Relaxed crystal structures

Rb2CrCl6 (I4/mmm), relaxed in r2SCAN+rVV10:
{"group": "I4/mmm", "cell": {"a": 6.765, "c": 10.145}, "sites": [["Rb", "4d", 0, 0.5, 0.25], ["Cr", "2a", 0, 0, 0], ["Cl", "4e", 0, 0, 0.2295], ["Cl", "8h", 0.2382, 0.2382, 0]]}

Li2CrCl6 (P312), relaxed in r2SCAN+rVV10:
{"group": "P312", "cell": {"a": 6.088, "c": 5.48}, "sites": [["Li", "1c", "1/3", "2/3", 0], ["Li", "1f", "2/3", "1/3", 0.5], ["Cr", "1a", 0, 0, 0], ["Cl", "6l", 0.3082, -0.0064, 0.2409]]}
